Relaxed structures from a DFT study of gaseous CHI; name: iodomethylene

They can include metastable forms and fragments. An ion may have rearranged or come apart. Learned potentials proposed many of the starting structures.

The neutral form of CHI (1 C, 1 H and 1 I atoms, singlet), relaxed in ωB97X-D3(BJ):
3
pbc="F F F"
C -0.59 0.102 -0.33
H -0.516 -0.984 -0.142
I 1.106 0.882 0.472

The cation of CHI (1 C, 1 H and 1 I atoms, charge +1, doublet), relaxed in ωB97X-D3(BJ):
3
pbc="F F F"
C -0.357 -0.06 -0.256
H -0.529 -1.133 -0.141
I 0.885 1.193 0.397

The anion of CHI (1 C, 1 H and 1 I atoms, charge -1, doublet), relaxed in ωB97X-D3(BJ):
3
pbc="F F F"
C -0.725 -0.069 -0.339
H -0.316 -1.059 -0.015
I 1.041 1.127 0.354
